Relaxed structures from a DFT study of the etch step NF3(g) → F (on 1 Si) + NF2 (near the surface, with no covalent bond to it) (NF3 breaking its N-F bond) on bare CoSi2(111), ending in a Si-Co-Si trilayer

They can include metastable forms and reference structures, such as a clean host or a free molecule. Learned potentials proposed many of the starting structures, and made any amorphous part.

A slab (Co27F3NSi54, net moment 1 μB), relaxed in r2SCAN+rVV10 with the first 27 atoms held:
85
Lattice="11.2586 0 0 -5.6293 9.7502 0 0 0 25" pbc="T T F"
Si 0 0 6
Si 3.753 0 6
Si 7.506 0 6
Si -1.876 3.25 6
Si 1.876 3.25 6
Si 5.629 3.25 6
Si -3.753 6.5 6
Si 0 6.5 6
Si 3.753 6.5 6
Co 0 2.167 6.766
Co 3.753 2.167 6.766
Co 7.506 2.167 6.766
Co -1.876 5.417 6.766
Co 1.876 5.417 6.766
Co 5.629 5.417 6.766
Co -3.753 8.667 6.766
Co 0 8.667 6.766
Co 3.753 8.667 6.766
Si 1.876 1.083 7.532
Si 5.629 1.083 7.532
Si 9.382 1.083 7.532
Si 0 4.333 7.532
Si 3.753 4.333 7.532
Si 7.506 4.333 7.532
Si -1.876 7.583 7.532
Si 1.876 7.583 7.532
Si 5.629 7.583 7.532
Si 0.004 2.166 9.029
Si 3.744 2.177 9.042
Si 7.521 2.178 9.043
Si -1.878 5.398 9.042
Si 1.884 5.397 9.044
Si 5.634 5.413 9.038
Si -3.765 8.668 9.041
Si 0.003 8.663 9.046
Si 3.775 8.667 9.044
Co 1.865 1.089 9.834
Co 5.633 1.092 9.848
Co 9.402 1.089 9.836
Co 0.004 4.314 9.837
Co -1.882 7.575 9.849
Co 3.76 4.331 9.851
Co 7.508 4.332 9.853
Co 1.89 7.575 9.851
Co 5.636 7.576 9.851
Si 3.746 0.003 10.533
Si 7.52 0.004 10.524
Si 0.003 6.485 10.541
Si -1.874 3.249 10.639
Si 1.884 3.248 10.639
Si 5.634 3.259 10.645
Si 3.77 6.489 10.642
Si 7.501 6.49 10.647
Si -5.624 9.742 10.636
Si 1.855 1.094 12.121
Si 9.423 1.095 12.123
Si 0.008 4.29 12.124
Si 3.765 4.326 12.142
Si 7.512 4.328 12.143
Si 5.642 7.571 12.14
Si 5.636 1.094 12.167
Si -1.881 7.564 12.167
Si 1.899 7.561 12.171
Co 3.741 0.003 12.787
Co 7.53 0.001 12.777
Co 0.007 6.469 12.798
Co 0.008 0 12.941
Co -1.864 3.239 12.945
Co 1.879 3.239 12.943
Co 3.766 6.49 12.948
Co 5.637 3.247 12.954
Co -3.748 6.491 12.956
Si 3.749 2.156 13.546
Si 7.52 2.155 13.541
Si -3.749 8.671 13.546
Si 0.005 8.661 13.523
Si 3.761 8.67 13.529
Si 0.006 2.16 13.62
Si -1.864 5.404 13.553
Si 1.875 5.405 13.551
Si 5.634 5.411 13.611
F 0.002 8.677 15.132
F 2.487 7.925 16.608
F 7.837 0.282 16.668
N 1.903 8.9 17.351

A slab (Co27F3NSi54), relaxed in r2SCAN+rVV10 with the first 27 atoms held:
85
Lattice="11.2586 0 0 -5.6293 9.7502 0 0 0 25" pbc="T T F"
Si 0 0 6
Si 3.753 0 6
Si 7.506 0 6
Si -1.876 3.25 6
Si 1.876 3.25 6
Si 5.629 3.25 6
Si -3.753 6.5 6
Si 0 6.5 6
Si 3.753 6.5 6
Co 0 2.167 6.766
Co 3.753 2.167 6.766
Co 7.506 2.167 6.766
Co -1.876 5.417 6.766
Co 1.876 5.417 6.766
Co 5.629 5.417 6.766
Co -3.753 8.667 6.766
Co 0 8.667 6.766
Co 3.753 8.667 6.766
Si 1.876 1.083 7.532
Si 5.629 1.083 7.532
Si 9.382 1.083 7.532
Si 0 4.333 7.532
Si 3.753 4.333 7.532
Si 7.506 4.333 7.532
Si -1.876 7.583 7.532
Si 1.876 7.583 7.532
Si 5.629 7.583 7.532
Si 0.005 2.161 9.041
Si 3.758 2.163 9.041
Si 7.511 2.164 9.041
Si -1.873 5.413 9.042
Si 1.883 5.413 9.042
Si 5.635 5.414 9.041
Si -3.749 8.665 9.041
Si 0.005 8.665 9.042
Si 3.761 8.665 9.041
Co 1.882 1.08 9.844
Co 5.634 1.081 9.844
Co 9.388 1.08 9.844
Co 0.005 4.328 9.843
Co 3.759 4.33 9.845
Co 7.51 4.33 9.844
Co -1.873 7.581 9.843
Co 1.884 7.582 9.843
Co 5.635 7.581 9.844
Si -1.873 3.246 10.635
Si 1.883 3.246 10.635
Si 5.634 3.247 10.638
Si -3.749 6.497 10.637
Si 0.004 6.498 10.621
Si 3.759 6.497 10.635
Si -5.624 9.747 10.637
Si -1.872 9.748 10.636
Si 1.882 9.749 10.635
Si 1.886 1.077 12.139
Si 5.64 1.079 12.139
Si 9.393 1.077 12.138
Si 0.011 4.324 12.139
Si 3.765 4.327 12.139
Si 7.514 4.327 12.138
Si -1.869 7.579 12.138
Si 1.891 7.579 12.138
Si 5.641 7.578 12.139
Co -1.868 3.244 12.931
Co 1.885 3.244 12.931
Co 5.638 3.245 12.935
Co -3.744 6.496 12.934
Co 0.009 6.495 12.91
Co 3.764 6.496 12.931
Co -5.62 9.745 12.933
Co -1.869 9.745 12.933
Co 1.887 9.746 12.93
Si 0.005 2.163 13.591
Si 3.76 2.164 13.59
Si 7.511 2.164 13.59
Si -1.873 5.412 13.574
Si 1.884 5.413 13.579
Si 5.636 5.413 13.591
Si -3.748 8.664 13.592
Si 0.007 8.666 13.576
Si 3.759 8.664 13.59
N -0.384 6.566 16.757
F 0.845 7.133 17.041
F -0.222 5.287 17.256
F -1.19 7.145 17.716

A slab (Co27F3NSi54), relaxed in r2SCAN+rVV10 with the first 27 atoms held:
85
Lattice="11.2586 0 0 -5.6293 9.7502 0 0 0 25" pbc="T T F"
Si 0 0 6
Si 3.753 0 6
Si 7.506 0 6
Si -1.876 3.25 6
Si 1.876 3.25 6
Si 5.629 3.25 6
Si -3.753 6.5 6
Si 0 6.5 6
Si 3.753 6.5 6
Co 0 2.167 6.766
Co 3.753 2.167 6.766
Co 7.506 2.167 6.766
Co -1.876 5.417 6.766
Co 1.876 5.417 6.766
Co 5.629 5.417 6.766
Co -3.753 8.667 6.766
Co 0 8.667 6.766
Co 3.753 8.667 6.766
Si 1.876 1.083 7.532
Si 5.629 1.083 7.532
Si 9.382 1.083 7.532
Si 0 4.333 7.532
Si 3.753 4.333 7.532
Si 7.506 4.333 7.532
Si -1.876 7.583 7.532
Si 1.876 7.583 7.532
Si 5.629 7.583 7.532
Si 0.005 2.163 9.042
Si 3.756 2.165 9.042
Si 7.513 2.165 9.042
Si -1.873 5.41 9.043
Si 1.882 5.41 9.044
Si 5.635 5.413 9.043
Si -3.751 8.664 9.042
Si 0.004 8.665 9.046
Si 3.761 8.665 9.043
Co 1.879 1.081 9.842
Co 5.634 1.084 9.841
Co 9.389 1.081 9.843
Co 0.004 4.327 9.843
Co 3.759 4.33 9.845
Co 7.511 4.33 9.846
Co -1.874 7.579 9.84
Co 1.883 7.579 9.84
Co 5.635 7.58 9.845
Si -1.872 3.247 10.638
Si 1.881 3.246 10.635
Si 5.634 3.249 10.638
Si -3.749 6.496 10.636
Si 0.004 6.496 10.62
Si 3.759 6.496 10.634
Si -5.625 9.747 10.637
Si -1.872 9.748 10.624
Si 1.882 9.748 10.625
Si 1.884 1.078 12.139
Si 5.639 1.083 12.135
Si 9.394 1.078 12.139
Si 0.01 4.323 12.14
Si 3.763 4.326 12.141
Si 7.516 4.327 12.141
Si -1.872 7.574 12.136
Si 1.892 7.575 12.137
Si 5.64 7.576 12.141
Co -1.869 3.244 12.935
Co 1.885 3.244 12.931
Co 5.638 3.244 12.936
Co -3.745 6.494 12.934
Co 0.008 6.495 12.913
Co 3.762 6.494 12.932
Co -5.62 9.744 12.934
Co -1.868 9.744 12.918
Co 1.885 9.744 12.919
Si 0.006 8.664 13.55
Si 0.005 2.162 13.593
Si 3.76 2.16 13.591
Si 7.51 2.159 13.592
Si -1.868 5.414 13.587
Si 1.879 5.415 13.584
Si 5.635 5.411 13.592
Si -3.744 8.663 13.589
Si 3.755 8.664 13.588
N 0.004 8.474 16.745
F -1.086 7.809 17.268
F 1.057 7.77 17.291
F 0.018 9.634 17.494

A slab (Co27F3NSi54), relaxed in r2SCAN+rVV10 with the first 27 atoms held:
85
Lattice="11.2586 0 0 -5.6293 9.7502 0 0 0 25" pbc="T T F"
Si 0 0 6
Si 3.753 0 6
Si 7.506 0 6
Si -1.876 3.25 6
Si 1.876 3.25 6
Si 5.629 3.25 6
Si -3.753 6.5 6
Si 0 6.5 6
Si 3.753 6.5 6
Co 0 2.167 6.766
Co 3.753 2.167 6.766
Co 7.506 2.167 6.766
Co -1.876 5.417 6.766
Co 1.876 5.417 6.766
Co 5.629 5.417 6.766
Co -3.753 8.667 6.766
Co 0 8.667 6.766
Co 3.753 8.667 6.766
Si 1.876 1.083 7.532
Si 5.629 1.083 7.532
Si 9.382 1.083 7.532
Si 0 4.333 7.532
Si 3.753 4.333 7.532
Si 7.506 4.333 7.532
Si -1.876 7.583 7.532
Si 1.876 7.583 7.532
Si 5.629 7.583 7.532
Si 0.005 2.163 9.041
Si 3.758 2.163 9.041
Si 7.511 2.164 9.041
Si -1.872 5.413 9.041
Si 1.882 5.412 9.043
Si 5.635 5.413 9.041
Si -3.748 8.664 9.041
Si 0.004 8.665 9.043
Si 3.76 8.665 9.042
Co 1.881 1.081 9.844
Co 5.634 1.082 9.844
Co 9.388 1.081 9.844
Co 0.005 4.329 9.844
Co 3.758 4.329 9.844
Co 7.511 4.33 9.845
Co -1.873 7.581 9.844
Co 1.882 7.581 9.844
Co 5.636 7.58 9.844
Si -1.872 3.247 10.637
Si 1.881 3.247 10.636
Si 5.634 3.248 10.638
Si -3.748 6.497 10.637
Si 0.004 6.497 10.63
Si 3.759 6.497 10.633
Si -5.624 9.747 10.636
Si -1.872 9.748 10.634
Si 1.881 9.749 10.632
Si 1.886 1.077 12.139
Si 5.639 1.079 12.138
Si 9.393 1.078 12.139
Si 0.01 4.326 12.139
Si 3.764 4.327 12.139
Si 7.516 4.327 12.14
Si -1.867 7.577 12.139
Si 1.888 7.577 12.141
Si 5.641 7.577 12.139
Co -1.868 3.245 12.933
Co 1.885 3.244 12.931
Co 5.639 3.245 12.934
Co -3.744 6.495 12.934
Co 0.009 6.495 12.923
Co 3.763 6.495 12.927
Co -5.62 9.745 12.932
Co -1.869 9.745 12.929
Co 1.886 9.745 12.926
Si 0.006 2.163 13.59
Si 3.759 2.163 13.59
Si 7.512 2.162 13.591
Si -1.869 5.414 13.589
Si 1.883 5.413 13.583
Si 5.635 5.414 13.59
Si -3.747 8.664 13.591
Si 0.004 8.665 13.578
Si 3.759 8.664 13.585
N 1.809 7.598 16.509
F 0.563 7.24 16.99
F 1.986 8.841 17.085
F 2.643 6.811 17.28
